Relaxed surfaces of ZnAgInTe3 (I-42d)

Miller indices refer to the conventional cell with roughly a = 6.4 Å, c = 38.1 Å. A slab's termination, or an adsorbate's site, needn't be the most stable one. Unless it was free, the lattice is the bulk crystal's, which may come from another functional.

A (105) slab (12 Ag, 12 In, 36 Te and 12 Zn atoms), relaxed in r2SCAN with the first 30 atoms held:
72
Lattice="6.36 0 0 -3.18 24.8296 0 0 0 28.8647" pbc="T T F"
Zn 3.18 12.612 11.606
Te 1.595 10.482 11.895
Ag 3.18 8.22 12.085
Te 1.656 5.895 12.217
Ag 3.18 3.57 12.348
Te 1.595 1.308 12.538
Zn 0 24.008 12.827
Te -1.585 21.879 13.116
In 0 19.556 13.256
Te -1.59 17.249 13.489
Ag 0 14.967 13.57
Te -1.595 12.711 13.752
Zn 0 10.575 14.048
Te 4.765 8.44 14.344
In 0 6.123 14.477
Te 4.704 3.859 14.659
In 0 1.594 14.841
Te 1.585 24.107 14.974
Zn 3.18 21.972 15.27
Te 1.585 19.836 15.566
Ag 3.18 17.58 15.749
Te 1.59 15.298 15.83
In 3.18 12.991 16.062
Te 1.595 10.668 16.202
Zn 3.18 8.539 16.491
Te 1.595 6.41 16.78
Ag 3.18 4.147 16.97
Te 1.656 1.822 17.102
Ag 0 24.327 17.233
Te -1.585 22.065 17.423
Te 1.18 9.977 6.96
Te 1.584 5.328 7.607
Ag 3.049 11.513 7.925
Ag 2.614 7.875 7.963
Te -1.703 21.396 8.054
Te 1.413 1.116 8.17
Zn 2.752 3.31 8.673
Te -1.65 16.848 8.759
In -0.498 23.615 8.973
Ag -0.5 19.298 9.289
In 0.119 10.177 9.502
Te -1.514 12.555 9.541
Te 4.705 7.984 9.76
Zn -0.344 14.927 9.794
In 0.051 5.754 9.882
Te 4.844 3.377 10.165
Zn -0.042 1.188 10.398
Ag -2.769 21.623 10.585
Te 1.637 23.81 10.728
Te 1.661 19.512 10.966
In 3.24 17.189 11.104
Te 1.689 14.816 11.373
Zn -0.008 19.91 17.725
Te -1.51 17.751 17.927
In 0.054 15.376 18.215
Te -1.525 13.061 18.36
Te 4.815 8.754 18.589
Ag 0.394 10.94 18.728
Zn -0.046 6.544 18.918
Te 4.863 4.359 19.147
In 2.621 22.401 19.127
Zn 2.756 17.824 19.438
In 0.05 1.963 19.45
Te 1.312 24.693 19.802
Ag 2.67 13.331 20.036
Te 1.417 20.039 19.965
In 2.68 8.961 20.347
Te 1.557 15.817 20.51
Zn 2.721 4.416 20.606
Te 1.417 6.621 21.137
Te 1.487 11.201 21.245
Te 1.852 2.204 21.497
